Relaxed structures: GaSb/In0.0625Al0.9375As on In0.5625Ga0.4375As(001)

Each layer is strained to the substrate's lattice, and an alloy is one quasirandom cell.

Bulk In0.0625Al0.9375As, strained in its (001) plane (In0.0625Al0.9375As), relaxed in r2SCAN+rVV10:
{"group": "P-4m2", "cell": {"a": 8.338, "c": 10.958}, "sites": [["Al", "1b", 0.5, 0.5, 0], ["Al", "1c", 0.5, 0.5, 0.5], ["Al", "1d", 0, 0, 0.5], ["Al", "2g", 0, 0.5, 0.4995], ["Al", "2g", 0, 0.5, 0.9998], ["Al", "8l", 0.2517, 0.2518, 0.2522], ["As", "4j", 0, 0.2499, 0.3749], ["As", "4j", 0, 0.2617, 0.8672], ["As", "4k", 0.25, 0.5, 0.1252], ["As", "4k", 0.2513, 0.5, 0.6228], ["In", "1a", 0, 0, 0]]}

A superlattice of the two layers (22 Al, 24 As, 24 Ga, 2 In and 24 Sb atoms), relaxed in r2SCAN:
96
Lattice="8.3382 0 0 0 8.3382 0 0 0 35.3534" pbc="T T T"
Ga 0 0 0.772
Ga 4.169 0 0.787
Ga 0 4.169 0.78
Ga 4.169 4.169 0.826
Sb 2.081 0 2.358
Sb 6.258 0 2.358
Sb 2.073 4.169 2.374
Sb 6.265 4.169 2.374
Ga 2.081 2.081 3.935
Ga 6.257 2.081 3.935
Ga 2.081 6.257 3.935
Ga 6.257 6.257 3.935
Sb 0 2.082 5.511
Sb 4.169 2.084 5.505
Sb 0 6.256 5.511
Sb 4.169 6.254 5.505
Ga 0 0 7.082
Ga 4.169 0 7.081
Ga 0 4.169 7.082
Ga 4.169 4.169 7.081
Sb 2.082 0 8.652
Sb 6.256 0 8.652
Sb 2.084 4.169 8.656
Sb 6.254 4.169 8.656
Ga 2.081 2.082 10.228
Ga 6.258 2.082 10.228
Ga 2.081 6.257 10.228
Ga 6.258 6.257 10.228
Sb 0 2.084 11.809
Sb 4.169 2.073 11.79
Sb 0 6.255 11.809
Sb 4.169 6.265 11.79
Ga 4.169 4.169 13.336
Ga 0 0 13.388
Ga 4.169 0 13.382
Ga 0 4.169 13.385
Sb 2.109 4.169 14.927
Sb 6.229 4.169 14.927
Sb 2.088 0 14.961
Sb 6.25 0 14.961
Ga 2.111 2.099 16.517
Ga 6.228 2.099 16.517
Ga 2.111 6.239 16.517
Ga 6.228 6.239 16.517
Sb 0 2.177 18.036
Sb 0 6.161 18.036
Sb 4.169 2.082 18.13
Sb 4.169 6.256 18.13
In 0 0 19.707
Al 4.169 0 19.744
Al 0 4.169 19.737
Al 4.169 4.169 19.733
As 2.085 4.169 21.107
As 6.253 4.169 21.107
As 2.172 0 21.185
As 6.166 0 21.185
Al 2.097 2.097 22.496
Al 6.241 2.097 22.496
Al 2.097 6.241 22.496
Al 6.241 6.241 22.496
As 0 2.084 23.837
As 0 6.254 23.837
As 4.169 2.096 23.859
As 4.169 6.243 23.859
Al 0 0 25.203
Al 4.169 0 25.207
Al 0 4.169 25.199
Al 4.169 4.169 25.203
As 2.095 4.169 26.545
As 6.243 4.169 26.545
As 2.084 0 26.568
As 6.254 0 26.568
Al 2.099 2.098 27.911
Al 6.239 2.098 27.911
Al 2.099 6.24 27.911
Al 6.239 6.24 27.911
As 0 2.179 29.217
As 0 6.159 29.217
As 4.169 2.084 29.298
As 4.169 6.254 29.298
In 0 0 30.677
Al 4.169 0 30.671
Al 0 4.169 30.664
Al 4.169 4.169 30.665
As 2.086 4.169 32.032
As 6.252 4.169 32.032
As 2.187 0 32.128
As 6.151 0 32.128
Al 2.103 2.105 33.425
Al 6.235 2.105 33.425
Al 2.103 6.233 33.425
Al 6.235 6.233 33.425
As 0 2.087 34.75
As 0 6.251 34.75
As 4.169 2.107 34.793
As 4.169 6.231 34.793
